Relaxed surfaces of Ta5GaSn2 (I4/mcm)

Miller indices refer to the conventional cell with roughly a = 10.6 Å, c = 5.2 Å. A slab's termination, or an adsorbate's site, needn't be the most stable one. Unless it was free, the lattice is the bulk crystal's, which may come from another functional.

A (110) slab (4 Ga, 8 Sn and 20 Ta atoms), relaxed in r2SCAN:
32
Lattice="5.1733 0 0 0 14.9623 0 0 0 22.3812" pbc="T T F"
Ga 1.293 0 7.584
Ga 3.88 0 7.584
Sn 0 3.959 8.348
Sn 2.587 11.003 8.348
Ta 2.587 2.364 8.526
Ta 0 12.599 8.526
Ta 2.587 5.364 8.844
Ta 0 9.599 8.844
Ta 0 1.388 9.591
Ta 2.587 13.574 9.591
Ta 0 6.455 9.77
Ta 2.587 8.507 9.77
Sn 2.587 1.174 10.966
Sn 0 13.788 10.966
Ta 1.284 3.741 11.191
Ta 3.889 3.741 11.191
Ta 1.302 11.222 11.191
Ta 3.871 11.222 11.191
Sn 2.587 6.307 11.415
Sn 0 8.655 11.415
Ta 0 1.026 12.611
Ta 2.587 13.936 12.611
Ta 0 6.093 12.79
Ta 2.587 8.869 12.79
Ta 2.587 2.118 13.537
Ta 0 12.845 13.537
Ta 2.587 5.117 13.855
Ta 0 9.845 13.855
Sn 0 3.522 14.033
Sn 2.587 11.44 14.033
Ga 1.293 7.481 14.798
Ga 3.88 7.481 14.798

A (110) slab with H added as an adsorbate (4 Ga, 1 H, 8 Sn and 20 Ta atoms), relaxed in r2SCAN with the first 20 atoms held:
33
Lattice="5.1733 0 0 0 14.9623 0 0 0 22.3812" pbc="T T F"
Ga 1.293 0 6.334
Ga 3.88 0 6.334
Sn 0 3.959 7.098
Sn 2.587 11.003 7.098
Ta 2.587 2.364 7.276
Ta 0 12.599 7.276
Ta 2.587 5.364 7.594
Ta 0 9.599 7.594
Ta 0 1.388 8.341
Ta 2.587 13.574 8.341
Ta 0 6.455 8.52
Ta 2.587 8.507 8.52
Sn 2.587 1.174 9.716
Sn 0 13.788 9.716
Ta 1.284 3.741 9.941
Ta 3.889 3.741 9.941
Ta 1.302 11.222 9.941
Ta 3.871 11.222 9.941
Sn 2.587 6.307 10.165
Sn 0 8.655 10.165
Ta 0.003 1.024 11.39
Ta 2.574 13.983 11.442
Ta 0.003 6.114 11.54
Ta 2.582 8.853 11.533
Ta 5.136 12.706 12.241
Ta 2.619 2.198 12.273
H 1.554 0.498 12.52
Ta 2.598 5.146 12.618
Ta 5.156 9.828 12.616
Sn 0.015 3.544 12.784
Sn 2.56 11.432 12.79
Ga 1.29 7.488 13.563
Ga 3.88 7.488 13.565

A (110) slab with H added as an adsorbate (4 Ga, 1 H, 8 Sn and 20 Ta atoms), relaxed in r2SCAN with the first 20 atoms held:
33
Lattice="5.1733 0 0 0 14.9623 0 0 0 22.3812" pbc="T T F"
Ga 1.293 0 6.334
Ga 3.88 0 6.334
Sn 0 3.959 7.098
Sn 2.587 11.003 7.098
Ta 2.587 2.364 7.276
Ta 0 12.599 7.276
Ta 2.587 5.364 7.594
Ta 0 9.599 7.594
Ta 0 1.388 8.341
Ta 2.587 13.574 8.341
Ta 0 6.455 8.52
Ta 2.587 8.507 8.52
Sn 2.587 1.174 9.716
Sn 0 13.788 9.716
Ta 1.284 3.741 9.941
Ta 3.889 3.741 9.941
Ta 1.302 11.222 9.941
Ta 3.871 11.222 9.941
Sn 2.587 6.307 10.165
Sn 0 8.655 10.165
Ta 5.158 1.01 11.392
Ta 2.601 13.952 11.392
Ta 0.004 6.102 11.534
Ta 2.583 8.86 11.534
Ta 2.585 2.202 12.268
Ta 0.002 12.761 12.268
H 1.293 0 12.537
Ta 2.591 5.124 12.611
Ta 5.169 9.839 12.611
Sn 5.168 3.527 12.788
Sn 2.592 11.435 12.788
Ga 1.293 7.481 13.554
Ga 3.88 7.481 13.553
